Relaxed surfaces of TaTi3C4 (R-3m)

Miller indices refer to the conventional cell with roughly a = 3.1 Å, c = 30.2 Å. A slab's termination, or an adsorbate's site, needn't be the most stable one. Unless it was free, the lattice is the bulk crystal's, which may come from another functional.

A (01-18) slab (16 C, 4 Ta and 12 Ti atoms), relaxed in RPBE:
32
Lattice="3.1147 0 0 0 12.4217 0 0 0 21.5594" pbc="T T F"
C 1.557 7.726 7.414
C 1.557 10.867 7.415
C 1.557 1.529 7.47
C 1.557 4.609 7.465
Ti 0 0.008 7.584
Ti 0 3.068 7.597
Ti 0 6.138 7.573
Ta 0 9.318 7.565
C 0 9.319 9.65
Ti 1.557 1.519 9.702
C 0 3.061 9.685
Ti 1.557 4.585 9.701
C 0 6.153 9.653
Ta 1.557 7.723 9.698
Ti 1.557 10.893 9.721
C 0 12.397 9.674
Ti 0 3.017 11.839
C 1.557 1.513 11.885
C 1.557 4.591 11.91
Ta 0 6.186 11.861
C 1.557 7.757 11.906
Ti 0 9.324 11.858
C 1.557 10.849 11.874
Ti 0 12.39 11.857
Ti 1.557 1.48 13.976
Ta 1.557 4.591 13.994
Ti 1.557 7.772 13.986
Ti 1.557 10.842 13.962
C 0 3.042 14.145
C 0 6.183 14.145
C 0 9.3 14.095
C 0 12.38 14.089

A (01-18) slab with H added as an adsorbate (32 C, 1 H, 8 Ta and 24 Ti atoms), relaxed in RPBE with the first 32 atoms held:
65
Lattice="6.2293 0 0 0 12.4217 0 0 0 21.5594" pbc="T T F"
C 1.557 1.529 6.22
C 4.672 1.529 6.22
C 1.557 4.609 6.215
C 4.672 4.609 6.215
C 1.557 7.726 6.164
C 4.672 7.726 6.164
C 1.557 10.867 6.165
C 4.672 10.867 6.165
Ti 0 0.008 6.334
Ti 3.115 0.008 6.334
Ti 0 3.068 6.347
Ti 3.115 3.068 6.347
Ti 0 6.138 6.323
Ti 3.115 6.138 6.323
Ta 0 9.318 6.315
Ta 3.115 9.318 6.315
C 0 3.061 8.435
C 3.115 3.061 8.435
C 0 6.153 8.403
C 3.115 6.153 8.403
Ta 1.557 7.723 8.448
Ta 4.672 7.723 8.448
C 0 9.319 8.4
C 3.115 9.319 8.4
C 0 12.397 8.424
C 3.115 12.397 8.424
Ti 1.557 1.519 8.452
Ti 4.672 1.519 8.452
Ti 1.557 4.585 8.451
Ti 4.672 4.585 8.451
Ti 1.557 10.893 8.471
Ti 4.672 10.893 8.471
C 1.554 1.512 10.645
C 4.675 1.512 10.645
Ti 0 3.024 10.589
Ti 3.115 3.031 10.579
Ta 0 6.188 10.608
Ta 3.115 6.188 10.608
Ti 0 9.314 10.606
Ti 3.115 9.309 10.594
C 1.555 10.85 10.632
C 4.674 10.85 10.632
Ti 0 12.385 10.614
Ti 3.115 12.39 10.604
C 1.557 4.592 10.66
C 4.672 4.592 10.66
C 1.557 7.756 10.656
C 4.672 7.756 10.656
Ti 1.591 1.516 12.71
Ti 4.638 1.516 12.71
Ta 1.555 4.602 12.743
Ta 4.675 4.602 12.743
Ti 1.554 7.762 12.734
Ti 4.676 7.762 12.734
Ti 1.59 10.807 12.695
Ti 4.64 10.807 12.695
C 0 9.286 12.843
C 3.115 9.3 12.843
C 3.115 12.383 12.831
C 3.115 3.046 12.893
C 0 3.057 12.892
C 0 6.187 12.895
C 3.115 6.187 12.898
C 0 12.383 12.906
H 0 12.28 14.027
